Relaxed crystal structures

K2MgSn (P63/mmc), relaxed in r2SCAN:
{"group": "P6_3/mmc", "cell": {"a": 5.259, "c": 12.181}, "sites": [["K", "4f", "1/3", "2/3", 0.5852], ["Mg", "2b", 0, 0, 0.25], ["Sn", "2c", "1/3", "2/3", 0.25]]}

Li2BaSn (Pmmn), relaxed in r2SCAN:
{"group": "Pmmn", "origin": 2, "cell": {"a": 4.925, "b": 7.201, "c": 6.419}, "sites": [["Li", "4e", 0.25, 0.5501, 0.9008], ["Ba", "2b", 0.25, 0.75, 0.3876], ["Sn", "2a", 0.25, 0.25, 0.1938]]}

Na2HgSn (Cmcm), relaxed in r2SCAN:
{"group": "Cmcm", "cell": {"a": 9.538, "b": 7.85, "c": 6.071}, "sites": [["Na", "8g", 0.1803, 0.653, 0.25], ["Hg", "4a", 0, 0, 0], ["Sn", "4c", 0, 0.3001, 0.25]]}

K2HgSn (Cmcm), relaxed in r2SCAN:
{"group": "Cmcm", "cell": {"a": 10.872, "b": 8.327, "c": 6.649}, "sites": [["K", "8g", 0.1717, 0.6528, 0.25], ["Hg", "4a", 0, 0, 0], ["Sn", "4c", 0, 0.2672, 0.25]]}

Na2SrSn (Pmmn), relaxed in r2SCAN:
{"group": "Pmmn", "origin": 2, "cell": {"a": 5.453, "b": 6.488, "c": 7.483}, "sites": [["Na", "4e", 0.25, 0.5116, 0.8905], ["Sr", "2b", 0.25, 0.75, 0.4445], ["Sn", "2a", 0.25, 0.25, 0.2674]]}

Na2ZnSn (Cmcm), relaxed in r2SCAN:
{"group": "Cmcm", "cell": {"a": 9.573, "b": 7.844, "c": 5.628}, "sites": [["Na", "8g", 0.1764, 0.6461, 0.25], ["Zn", "4a", 0, 0, 0], ["Sn", "4c", 0, 0.2776, 0.25]]}

Na2HgSn (P4/nmm), relaxed in r2SCAN:
{"group": "P4/nmm", "origin": 2, "cell": {"a": 5.333, "c": 7.032}, "sites": [["Hg", "2a", 0.75, 0.25, 0], ["Na", "2b", 0.75, 0.25, 0.5], ["Sn", "2c", 0.25, 0.25, 0.2368], ["Na", "2c", 0.25, 0.25, 0.7773]]}

NiSnSb2 (Immm), relaxed in r2SCAN:
{"group": "Immm", "cell": {"a": 9.29, "b": 9.099, "c": 9.041}, "sites": [["Ni", "8k", 0.25, 0.25, 0.25], ["Sn", "8l", 0, 0.3355, 0.1586], ["Sb", "8m", 0.159, 0, 0.3321], ["Sb", "8n", 0.3364, 0.1587, 0]]}

Ba2PtSn (Cmcm), relaxed in r2SCAN:
{"group": "Cmcm", "cell": {"a": 10.678, "b": 7.327, "c": 6.926}, "sites": [["Ba", "8g", 0.1635, 0.7226, 0.25], ["Pt", "4a", 0, 0, 0], ["Sn", "4c", 0, 0.2842, 0.25]]}

HgSnAs2 (I-42d), relaxed in r2SCAN:
{"group": "I-42d", "cell": {"a": 6.15, "c": 12.065}, "sites": [["Hg", "4a", 0, 0, 0], ["Sn", "4b", 0, 0, 0.5], ["As", "8d", 0.2532, 0.25, 0.125]]}

HgSnAs2 (Pmma), relaxed in r2SCAN:
{"group": "Pmma", "cell": {"a": 4.454, "b": 4.175, "c": 12.4}, "sites": [["As", "2e", 0.25, 0, 0.0475], ["Hg", "2f", 0.25, 0.5, 0.1783], ["As", "2f", 0.25, 0.5, 0.6996], ["Sn", "2e", 0.25, 0, 0.5708]]}

In2SnTe (I-42d), relaxed in r2SCAN:
{"group": "I-42d", "cell": {"a": 6.608, "c": 13.396}, "sites": [["Sn", "4a", 0, 0, 0], ["Te", "4b", 0, 0, 0.5], ["In", "8d", 0.2294, 0.25, 0.125]]}

In2SnTe (Pmma), relaxed in r2SCAN:
{"group": "Pmma", "cell": {"a": 4.86, "b": 4.796, "c": 12.685}, "sites": [["In", "2e", 0.25, 0, 0.0496], ["Te", "2f", 0.25, 0.5, 0.1883], ["In", "2f", 0.25, 0.5, 0.6759], ["Sn", "2e", 0.25, 0, 0.5616]]}
